Relaxed structures from a DFT study of O on N's site at the intrinsic stacking fault on (111) in BN (F-43m)

They can include metastable forms and reference structures, such as a clean host or a free molecule. Learned potentials proposed many of the starting structures, and made any amorphous part.

A guest at one site (B132N131O, charge +1), relaxed in r2SCAN:
264
Lattice="7.6573 -4.4209 0 0 8.8419 0 0 0 22.9619" pbc="T T T"
N 3.828 -2.211 1.542
N 6.381 -2.211 1.542
N 0 0 1.541
N 2.552 0 1.541
N 5.105 0 1.542
N 1.276 2.21 1.541
N 3.829 2.21 1.542
N 6.381 2.21 1.542
N 0 4.42 1.542
N 2.552 4.42 1.542
N 5.105 4.421 1.542
N 1.276 6.631 1.542
B 5.105 -2.948 2.065
B 1.276 -0.737 2.065
B 3.828 -0.737 2.065
B 6.381 -0.737 2.065
B 0 1.473 2.065
B 2.552 1.473 2.065
B 5.105 1.473 2.065
B 1.276 3.684 2.065
B 3.829 3.684 2.065
B 6.381 3.684 2.065
B 0 5.894 2.065
B 2.552 5.894 2.065
N 5.105 -2.948 3.625
N 1.276 -0.737 3.625
N 3.829 -0.737 3.625
N 6.381 -0.737 3.625
N 0 1.473 3.625
N 2.552 1.473 3.625
N 5.105 1.473 3.625
N 1.276 3.684 3.625
N 3.829 3.684 3.625
N 6.381 3.684 3.625
N 0 5.894 3.625
N 2.552 5.894 3.625
B 6.381 -3.684 4.146
B 2.552 -1.474 4.146
B 5.105 -1.474 4.146
B 1.276 0.736 4.146
B 3.829 0.736 4.146
B 6.381 0.736 4.146
B 0 2.947 4.146
B 2.552 2.947 4.146
B 5.105 2.947 4.146
B 1.276 5.157 4.146
B 3.829 5.157 4.146
B 0 7.368 4.146
N 6.381 -3.684 5.71
N 2.552 -1.474 5.71
N 5.105 -1.474 5.71
N 1.276 0.736 5.709
N 3.829 0.736 5.71
N 6.381 0.736 5.71
N 0 2.947 5.71
N 2.553 2.947 5.71
N 5.105 2.947 5.71
N 1.276 5.157 5.71
N 3.829 5.157 5.71
N 0 7.368 5.71
B 3.829 -2.211 6.228
B 6.381 -2.211 6.228
B 0 0 6.228
B 2.553 0 6.228
B 5.105 0 6.228
B 1.276 2.21 6.228
B 3.829 2.21 6.228
B 6.381 2.21 6.228
B 0 4.421 6.228
B 2.552 4.421 6.228
B 5.105 4.421 6.228
B 1.276 6.631 6.228
N 3.829 -2.211 7.795
N 6.381 -2.211 7.795
N 0 0 7.795
N 2.553 0 7.795
N 5.105 0 7.795
N 1.276 2.21 7.795
N 3.829 2.21 7.795
N 6.381 2.21 7.795
N 0 4.421 7.795
N 2.553 4.421 7.795
N 5.105 4.421 7.795
N 1.276 6.631 7.795
B 5.105 -2.948 8.311
B 1.276 -0.738 8.309
B 3.829 -0.737 8.31
B 6.381 -0.737 8.311
B 0 1.473 8.309
B 2.553 1.473 8.309
B 5.105 1.473 8.311
B 1.276 3.684 8.31
B 3.829 3.684 8.311
B 6.381 3.684 8.31
B 0 5.894 8.311
B 2.553 5.894 8.311
N 5.105 -2.948 9.881
N 1.276 -0.737 9.879
N 3.829 -0.737 9.881
N 6.381 -0.737 9.881
N 0 1.473 9.879
N 2.553 1.473 9.879
N 5.105 1.473 9.881
N 1.276 3.684 9.881
N 3.829 3.684 9.881
N 6.381 3.684 9.881
N 0 5.894 9.881
N 2.553 5.894 9.881
B 6.381 -3.685 10.397
B 2.553 -1.474 10.397
B 5.105 -1.474 10.399
B 1.276 0.736 10.393
B 3.829 0.736 10.397
B 6.381 0.736 10.4
B 0 2.947 10.397
B 2.553 2.947 10.397
B 5.105 2.947 10.399
B 1.276 5.158 10.399
B 3.829 5.157 10.4
B 0 7.367 10.397
N 6.382 -3.684 11.984
N 2.552 -1.474 11.984
N 5.105 -1.474 11.985
N 1.276 0.736 11.98
N 3.828 0.737 11.984
N 6.381 0.736 11.985
N 0 2.946 11.984
N 2.552 2.946 11.984
N 5.105 2.947 11.985
N 1.276 5.157 11.985
N 3.829 5.157 11.985
N 0 7.368 11.984
B 5.105 -2.948 12.505
B 7.655 -2.947 12.493
B 3.83 -0.738 12.504
B 6.381 -0.737 12.505
B 2.554 1.474 12.493
B 5.105 1.473 12.505
B 1.276 3.685 12.504
B 3.829 3.684 12.505
B 6.38 3.683 12.504
B 0 5.894 12.505
B 2.553 5.894 12.505
B 1.276 8.102 12.493
N 5.108 -2.95 14.091
N 1.276 -0.731 14.094
N 3.831 -0.739 14.089
N 6.385 -0.739 14.091
N 0.006 1.47 14.094
N 2.547 1.47 14.094
N 5.101 1.471 14.091
N 1.276 3.686 14.089
N 3.825 3.682 14.091
N 6.379 3.682 14.089
N 0 5.898 14.091
N 2.552 5.898 14.091
B 1.276 0.736 14.523
B 2.56 -1.474 14.606
B 5.109 -1.477 14.61
B 3.832 0.73 14.606
B 6.381 0.736 14.609
B 5.1 2.944 14.61
B 7.65 2.947 14.606
B 0.004 2.953 14.606
B 2.548 2.953 14.606
B 1.276 5.163 14.61
B 3.829 5.157 14.609
B 6.378 5.151 14.606
N 6.389 -3.688 16.177
N 2.551 -1.465 16.177
N 5.11 -1.477 16.177
O 1.276 0.736 16.175
N 3.821 0.733 16.177
N 6.381 0.736 16.176
N 0.007 2.942 16.177
N 2.545 2.942 16.177
N 5.099 2.944 16.177
N 1.276 5.164 16.177
N 3.829 5.157 16.176
N 0.001 7.376 16.177
B 3.838 -2.216 16.703
B 6.381 -2.211 16.706
B 2.619 -0.039 16.725
B 5.114 -0.006 16.703
B 3.829 2.21 16.706
B 6.371 2.205 16.703
B 1.276 2.287 16.725
B 0 4.432 16.703
B 2.552 4.432 16.703
B 5.095 4.415 16.703
B 7.591 4.382 16.725
B 1.276 6.631 16.706
N 0.002 0.001 18.249
N 2.55 0.001 18.249
N 1.276 2.208 18.249
N 3.83 -2.211 18.259
N 6.382 -2.211 18.259
N 5.106 -0.002 18.259
N 3.828 2.21 18.259
N 6.379 2.21 18.259
N 0 4.422 18.259
N 2.552 4.422 18.259
N 5.103 4.419 18.259
N 1.276 6.632 18.259
B 7.651 -2.944 18.785
B 3.838 -0.743 18.79
B 6.382 -0.736 18.788
B 2.558 1.477 18.785
B 5.105 1.472 18.788
B 7.656 1.474 18.788
B 1.276 3.694 18.79
B 3.828 3.685 18.788
B 6.372 3.678 18.79
B 2.554 5.895 18.788
B 5.105 5.893 18.788
B 1.276 8.098 18.785
N 5.105 -2.948 20.34
N 1.276 -0.736 20.335
N 3.828 -0.737 20.338
N 6.381 -0.737 20.34
N 0.001 1.473 20.335
N 2.552 1.473 20.335
N 5.105 1.473 20.34
N 1.276 3.683 20.338
N 3.828 3.684 20.34
N 6.381 3.684 20.338
N 0 5.894 20.34
N 2.552 5.894 20.34
B 6.38 -3.684 20.866
B 5.106 -1.475 20.868
B 1.276 0.736 20.865
B 3.829 0.737 20.866
B 6.381 0.736 20.868
B 0 2.947 20.866
B 2.553 2.947 20.866
B 5.104 2.946 20.868
B 1.276 5.158 20.868
B 3.829 5.157 20.868
B 0 7.367 20.866
B 2.553 7.367 20.866
N 6.381 -3.684 22.42
N 2.552 -1.474 22.42
N 5.105 -1.474 22.421
N 1.276 0.736 22.419
N 3.828 0.736 22.42
N 6.381 0.736 22.422
N 0 2.946 22.42
N 2.552 2.946 22.42
N 5.105 2.947 22.421
N 1.276 5.157 22.421
N 3.829 5.157 22.422
N 0 7.368 22.42
B 3.828 -2.211 22.947
B 6.381 -2.211 22.946
B 0 0 22.946
B 2.552 0 22.946
B 5.105 0 22.947
B 1.276 2.21 22.946
B 3.829 2.21 22.946
B 6.381 2.21 22.947
B 0 4.42 22.947
B 2.552 4.42 22.947
B 5.105 4.421 22.947
B 1.276 6.631 22.946

A guest at one site (B132N131O, charge +1), relaxed in r2SCAN:
264
Lattice="7.6573 -4.4209 0 0 8.8419 0 0 0 22.9619" pbc="T T T"
B 2.619 -0.038 0.016
B 1.276 2.287 0.016
B 7.591 4.383 0.016
N 3.83 -2.211 1.55
N 6.382 -2.211 1.55
N 0.002 0.002 1.541
N 2.55 0.002 1.541
N 5.106 -0.001 1.55
N 1.276 2.208 1.541
N 3.828 2.21 1.55
N 6.379 2.21 1.55
N 0 4.423 1.55
N 2.552 4.423 1.55
N 5.103 4.42 1.55
N 1.276 6.632 1.55
B 7.651 -2.943 2.076
B 3.838 -0.742 2.08
B 6.382 -0.736 2.079
B 2.558 1.477 2.076
B 5.105 1.473 2.079
B 7.656 1.474 2.079
B 1.276 3.695 2.08
B 3.827 3.685 2.079
B 6.372 3.679 2.08
B 2.554 5.895 2.079
B 5.104 5.894 2.079
B 1.276 8.098 2.076
N 5.105 -2.947 3.631
N 1.276 -0.736 3.626
N 3.828 -0.736 3.629
N 6.381 -0.737 3.631
N 0.001 1.474 3.626
N 2.552 1.474 3.626
N 5.105 1.474 3.631
N 1.276 3.684 3.629
N 3.828 3.684 3.631
N 6.381 3.685 3.629
N 0 5.895 3.631
N 2.552 5.895 3.631
B 6.38 -3.684 4.157
B 2.553 -1.474 4.157
B 5.106 -1.474 4.158
B 1.276 0.737 4.156
B 3.829 0.737 4.157
B 6.381 0.737 4.159
B -0.001 2.948 4.157
B 2.553 2.948 4.157
B 5.104 2.947 4.158
B 1.276 5.159 4.158
B 3.829 5.158 4.159
B 0 7.368 4.157
N 6.381 -3.684 5.711
N 2.552 -1.473 5.711
N 5.105 -1.473 5.712
N 1.276 0.737 5.71
N 3.828 0.737 5.711
N 6.381 0.737 5.712
N 0 2.947 5.711
N 2.552 2.947 5.711
N 5.105 2.948 5.712
N 1.276 5.158 5.712
N 3.829 5.158 5.712
N 0 7.369 5.711
B 3.828 -2.21 6.237
B 6.381 -2.21 6.237
B 0 0 6.237
B 2.552 0 6.237
B 5.105 0 6.237
B 1.276 2.211 6.237
B 3.828 2.211 6.237
B 6.381 2.211 6.237
B 0 4.421 6.237
B 2.552 4.421 6.237
B 5.105 4.421 6.237
B 1.276 6.632 6.237
N 3.828 -2.21 7.794
N 6.381 -2.21 7.794
N 0 0 7.794
N 2.552 0 7.794
N 5.105 0 7.794
N 1.276 2.211 7.794
N 3.829 2.211 7.794
N 6.381 2.211 7.794
N 0 4.421 7.794
N 2.552 4.421 7.794
N 5.105 4.421 7.794
N 1.276 6.632 7.794
B 5.105 -2.947 8.317
B 1.276 -0.736 8.317
B 3.828 -0.736 8.317
B 6.381 -0.737 8.317
B 0 1.474 8.317
B 2.552 1.474 8.317
B 5.105 1.474 8.317
B 1.276 3.684 8.317
B 3.829 3.684 8.317
B 6.381 3.684 8.317
B 0 5.895 8.317
B 2.552 5.895 8.317
N 5.105 -2.947 9.877
N 1.276 -0.737 9.877
N 3.828 -0.736 9.877
N 6.381 -0.737 9.877
N 0 1.474 9.877
N 2.552 1.474 9.877
N 5.105 1.474 9.877
N 1.276 3.684 9.877
N 3.829 3.684 9.877
N 6.381 3.684 9.877
N 0 5.895 9.877
N 2.552 5.895 9.877
B 6.381 -3.684 10.402
B 2.552 -1.473 10.402
B 5.105 -1.473 10.403
B 1.276 0.737 10.402
B 3.829 0.737 10.402
B 6.381 0.737 10.403
B 0 2.948 10.402
B 2.552 2.948 10.402
B 5.105 2.948 10.403
B 1.276 5.158 10.403
B 3.829 5.158 10.403
B 0 7.369 10.402
N 6.381 -3.684 11.978
N 2.552 -1.473 11.978
N 5.105 -1.473 11.978
N 1.276 0.737 11.978
N 3.829 0.737 11.978
N 6.381 0.737 11.978
N 0 2.948 11.978
N 2.552 2.948 11.978
N 5.105 2.948 11.978
N 1.276 5.158 11.978
N 3.829 5.158 11.978
N 0 7.368 11.978
B 5.105 -2.947 12.504
B 1.276 -0.737 12.504
B 3.829 -0.737 12.504
B 6.381 -0.736 12.504
B 0 1.474 12.504
B 2.552 1.474 12.504
B 5.105 1.474 12.504
B 1.276 3.684 12.504
B 3.829 3.684 12.504
B 6.381 3.684 12.504
B 0 5.895 12.504
B 2.552 5.895 12.504
N 5.105 -2.947 14.082
N 1.276 -0.737 14.082
N 3.829 -0.737 14.082
N 6.381 -0.736 14.082
N 0 1.474 14.082
N 2.552 1.474 14.082
N 5.105 1.474 14.082
N 1.276 3.685 14.082
N 3.829 3.684 14.082
N 6.381 3.684 14.082
N 0 5.895 14.082
N 2.552 5.895 14.082
B 6.381 -3.684 14.6
B 2.552 -1.474 14.6
B 5.105 -1.473 14.601
B 1.276 0.737 14.6
B 3.829 0.737 14.6
B 6.381 0.737 14.601
B 0 2.948 14.6
B 2.552 2.948 14.6
B 5.105 2.948 14.601
B 1.276 5.158 14.601
B 3.829 5.158 14.601
B 0 7.368 14.6
N 6.381 -3.684 16.17
N 2.553 -1.474 16.17
N 5.105 -1.474 16.17
N 1.276 0.737 16.169
N 3.829 0.737 16.17
N 6.381 0.737 16.17
N 0 2.948 16.17
N 2.552 2.948 16.17
N 5.104 2.947 16.17
N 1.276 5.159 16.17
N 3.829 5.158 16.17
N 0 7.368 16.17
B 7.656 -4.421 16.681
B 3.829 -2.211 16.684
B 6.381 -2.21 16.683
B 2.553 0 16.681
B 5.105 0 16.684
B 1.276 2.212 16.681
B 3.828 2.211 16.683
B 6.38 2.21 16.684
B 0 4.422 16.684
B 2.552 4.422 16.684
B 5.104 4.421 16.684
B 1.276 6.632 16.683
N 3.83 -2.21 18.258
N 6.382 -2.211 18.258
N 0 0 18.255
N 2.553 0 18.255
N 5.106 -0.001 18.258
N 1.276 2.211 18.255
N 3.827 2.21 18.258
N 6.38 2.21 18.258
N 0 4.422 18.258
N 2.552 4.422 18.258
N 5.104 4.42 18.258
N 1.276 6.633 18.258
B 7.656 -2.946 18.759
B 1.276 -0.738 18.759
B 3.831 -0.738 18.769
B 6.383 -0.736 18.771
B 2.553 1.474 18.759
B 5.104 1.472 18.771
B 7.656 1.475 18.771
B 1.276 3.688 18.769
B 3.827 3.685 18.771
B 6.378 3.683 18.769
B 2.553 5.896 18.771
B 5.105 5.893 18.771
N 5.108 -2.949 20.345
N 1.276 -0.729 20.348
N 3.831 -0.738 20.344
N 6.385 -0.738 20.345
N 0.006 1.47 20.348
N 2.546 1.47 20.348
N 5.101 1.472 20.345
N 1.276 3.687 20.344
N 3.825 3.683 20.345
N 6.379 3.683 20.344
N 0 5.899 20.345
N 2.553 5.899 20.345
B 1.276 0.737 20.775
B 2.56 -1.473 20.857
B 5.11 -1.476 20.861
B 3.832 0.73 20.857
B 6.381 0.737 20.861
B 5.1 2.945 20.861
B 7.65 2.948 20.857
B 0.004 2.954 20.857
B 2.548 2.954 20.857
B 1.276 5.164 20.861
B 3.829 5.158 20.861
B 6.378 5.151 20.857
N 6.389 -3.687 22.43
N 2.551 -1.465 22.43
N 5.11 -1.476 22.43
O 1.276 0.737 22.43
N 3.82 0.734 22.43
N 6.381 0.737 22.429
N 0.007 2.942 22.43
N 2.545 2.942 22.43
N 5.099 2.944 22.43
N 1.276 5.164 22.43
N 3.829 5.158 22.429
N 0.001 7.377 22.43
B 3.838 -2.215 22.956
B 6.381 -2.21 22.958
B 5.114 -0.005 22.956
B 3.829 2.211 22.958
B 6.371 2.205 22.956
B 0 4.432 22.956
B 2.552 4.432 22.956
B 5.095 4.415 22.956
B 1.276 6.632 22.958

A guest at one site (B132N131O, charge +1), relaxed in r2SCAN:
264
Lattice="7.6573 -4.4209 0 0 8.8419 0 0 0 22.9619" pbc="T T T"
N 3.835 -2.214 1.552
N 6.389 -2.216 1.552
O 0.001 0 1.552
N 2.545 -0.004 1.552
N 5.106 0 1.551
N 1.27 2.205 1.552
N 3.824 2.207 1.552
N 6.383 2.219 1.552
N 0.001 4.427 1.552
N 2.553 4.421 1.551
N 5.114 4.417 1.552
N 1.276 6.64 1.552
B 5.105 -2.948 2.08
B 1.343 -0.775 2.1
B 3.839 -0.743 2.078
B 6.382 -0.726 2.078
B 0.001 1.55 2.1
B 2.553 1.473 2.08
B 5.096 1.468 2.078
B 6.316 3.646 2.1
B 1.277 3.695 2.078
B 3.82 3.678 2.078
B 0.001 5.894 2.08
B 2.563 5.889 2.078
N 5.106 -2.948 3.633
N 1.275 -0.736 3.624
N 3.831 -0.738 3.634
N 6.382 -0.735 3.634
N 0.001 1.471 3.624
N 2.552 1.473 3.633
N 5.104 1.473 3.634
N 1.276 3.686 3.634
N 3.828 3.683 3.634
N 6.384 3.685 3.624
N 0.001 5.895 3.633
N 2.555 5.894 3.634
B 6.376 -3.681 4.16
B 2.562 -1.479 4.164
B 5.107 -1.473 4.163
B 1.283 0.74 4.16
B 3.83 0.735 4.163
B 6.38 0.737 4.163
B 2.552 2.948 4.163
B 5.096 2.942 4.164
B 0.001 2.958 4.164
B 1.278 5.158 4.163
B 3.829 5.156 4.163
B 0.001 7.361 4.16
N 6.382 -3.685 5.71
N 2.553 -1.474 5.713
N 5.106 -1.474 5.715
N 1.276 0.736 5.71
N 3.829 0.736 5.715
N 6.382 0.737 5.715
N 0.001 2.947 5.713
N 2.553 2.947 5.715
N 5.106 2.947 5.713
N 1.277 5.158 5.715
N 3.83 5.157 5.715
N 0.001 7.369 5.71
B 3.83 -2.211 6.242
B 6.381 -2.21 6.241
B 0.001 0 6.239
B 2.554 0 6.241
B 5.106 0 6.243
B 1.277 2.211 6.241
B 3.828 2.21 6.242
B 6.382 2.21 6.241
B 0.001 4.422 6.242
B 2.553 4.421 6.243
B 5.105 4.421 6.241
B 1.277 6.631 6.241
N 3.829 -2.211 7.796
N 6.382 -2.211 7.795
N 0.001 0 7.794
N 2.553 0 7.795
N 5.106 0 7.796
N 1.277 2.21 7.795
N 3.829 2.21 7.796
N 6.382 2.211 7.795
N 0.001 4.42 7.796
N 2.553 4.421 7.796
N 5.106 4.421 7.795
N 1.277 6.631 7.795
B 5.106 -2.948 8.321
B 1.277 -0.737 8.321
B 3.829 -0.737 8.321
B 6.382 -0.737 8.321
B 0.001 1.473 8.321
B 2.553 1.473 8.321
B 5.106 1.473 8.321
B 1.277 3.684 8.321
B 3.829 3.684 8.321
B 6.382 3.684 8.321
B 0.001 5.894 8.321
B 2.553 5.894 8.321
N 5.106 -2.948 9.877
N 1.277 -0.737 9.877
N 3.829 -0.737 9.878
N 6.382 -0.737 9.878
N 0.001 1.473 9.877
N 2.553 1.473 9.877
N 5.106 1.473 9.878
N 1.277 3.684 9.878
N 3.829 3.684 9.878
N 6.382 3.684 9.877
N 0.001 5.894 9.877
N 2.553 5.894 9.878
B 6.382 -3.684 10.405
B 2.553 -1.474 10.405
B 5.106 -1.474 10.405
B 1.277 0.737 10.405
B 3.829 0.737 10.405
B 6.382 0.737 10.405
B 0.001 2.947 10.405
B 2.553 2.947 10.405
B 5.106 2.947 10.405
B 1.277 5.157 10.405
B 3.829 5.158 10.405
B 0.001 7.368 10.405
N 6.382 -3.684 11.977
N 2.553 -1.474 11.978
N 5.106 -1.474 11.978
N 1.277 0.737 11.977
N 3.829 0.737 11.978
N 6.382 0.736 11.978
N 0.001 2.947 11.978
N 2.553 2.947 11.978
N 5.106 2.947 11.978
N 1.277 5.157 11.978
N 3.829 5.158 11.978
N 0.001 7.368 11.977
B 5.106 -2.948 12.506
B 1.277 -0.737 12.506
B 3.829 -0.737 12.506
B 6.382 -0.737 12.506
B 0.001 1.473 12.506
B 2.553 1.473 12.506
B 5.106 1.473 12.506
B 1.277 3.684 12.506
B 3.829 3.684 12.506
B 6.382 3.684 12.506
B 0.001 5.894 12.506
B 2.553 5.894 12.506
N 5.106 -2.948 14.081
N 1.277 -0.737 14.081
N 3.829 -0.737 14.081
N 6.382 -0.737 14.081
N 0.001 1.473 14.081
N 2.553 1.473 14.081
N 5.106 1.473 14.081
N 1.277 3.684 14.081
N 3.829 3.684 14.081
N 6.382 3.684 14.081
N 0.001 5.894 14.081
N 2.553 5.894 14.081
B 6.382 -3.684 14.602
B 2.553 -1.474 14.602
B 5.106 -1.474 14.602
B 1.277 0.737 14.602
B 3.829 0.737 14.602
B 6.382 0.736 14.602
B 0.001 2.947 14.602
B 2.553 2.947 14.602
B 5.106 2.947 14.602
B 1.277 5.157 14.602
B 3.829 5.157 14.602
B 0.001 7.368 14.602
N 6.382 -3.684 16.168
N 2.553 -1.474 16.168
N 5.106 -1.474 16.168
N 1.277 0.737 16.168
N 3.829 0.737 16.168
N 6.382 0.736 16.168
N 0.001 2.947 16.168
N 2.553 2.947 16.168
N 5.105 2.947 16.168
N 1.277 5.157 16.168
N 3.829 5.157 16.168
N 0.001 7.368 16.168
B 3.829 -2.211 16.684
B 6.382 -2.211 16.684
B 0.001 0 16.683
B 2.553 0 16.684
B 5.106 0 16.684
B 1.277 2.21 16.684
B 3.829 2.21 16.684
B 6.382 2.21 16.684
B 0.001 4.421 16.684
B 2.553 4.421 16.684
B 5.105 4.421 16.684
B 1.277 6.631 16.684
N 3.83 -2.211 18.254
N 6.382 -2.21 18.254
N 0.001 0 18.253
N 2.553 0 18.254
N 5.106 0 18.254
N 1.277 2.21 18.254
N 3.829 2.21 18.254
N 6.382 2.21 18.254
N 0.001 4.421 18.254
N 2.553 4.421 18.254
N 5.105 4.42 18.254
N 1.277 6.631 18.254
B 5.106 -2.948 18.767
B 1.278 -0.738 18.765
B 3.83 -0.737 18.768
B 6.382 -0.736 18.768
B 0.001 1.474 18.765
B 2.553 1.473 18.767
B 5.105 1.473 18.768
B 1.277 3.685 18.768
B 3.829 3.683 18.768
B 6.381 3.683 18.765
B 0.001 5.894 18.767
B 2.554 5.894 18.768
N 5.107 -2.948 20.342
N 1.277 -0.737 20.339
N 3.83 -0.738 20.342
N 6.382 -0.736 20.342
N 0.001 1.474 20.339
N 2.552 1.473 20.342
N 5.104 1.473 20.342
N 1.277 3.685 20.342
N 3.829 3.683 20.342
N 6.381 3.684 20.339
N 0.001 5.896 20.342
N 2.554 5.894 20.342
B 6.381 -3.684 20.843
B 1.278 0.737 20.843
B 0.001 7.367 20.843
B 2.556 -1.476 20.853
B 5.107 -1.474 20.855
B 3.829 0.735 20.855
B 6.381 0.738 20.855
B 2.552 2.947 20.855
B 5.103 2.945 20.853
B 0.001 2.95 20.853
B 1.278 5.159 20.855
B 3.83 5.156 20.855
N 6.388 -3.688 22.432
N 2.556 -1.475 22.427
N 5.109 -1.476 22.429
N 1.271 0.733 22.432
N 3.826 0.734 22.429
N 6.381 0.741 22.429
N 0.001 2.95 22.427
N 2.549 2.945 22.429
N 5.103 2.946 22.428
N 1.277 5.162 22.429
N 3.833 5.155 22.429
N 0.001 7.375 22.432
B 3.834 -2.214 22.945
B 6.386 -2.205 22.941
B 0.001 0 22.859
B 2.556 -0.007 22.941
B 5.106 0 22.945
B 1.273 2.216 22.941
B 3.825 2.207 22.945
B 6.374 2.211 22.941
B 0.001 4.426 22.945
B 2.553 4.421 22.945
B 5.102 4.414 22.941
B 1.284 6.632 22.941
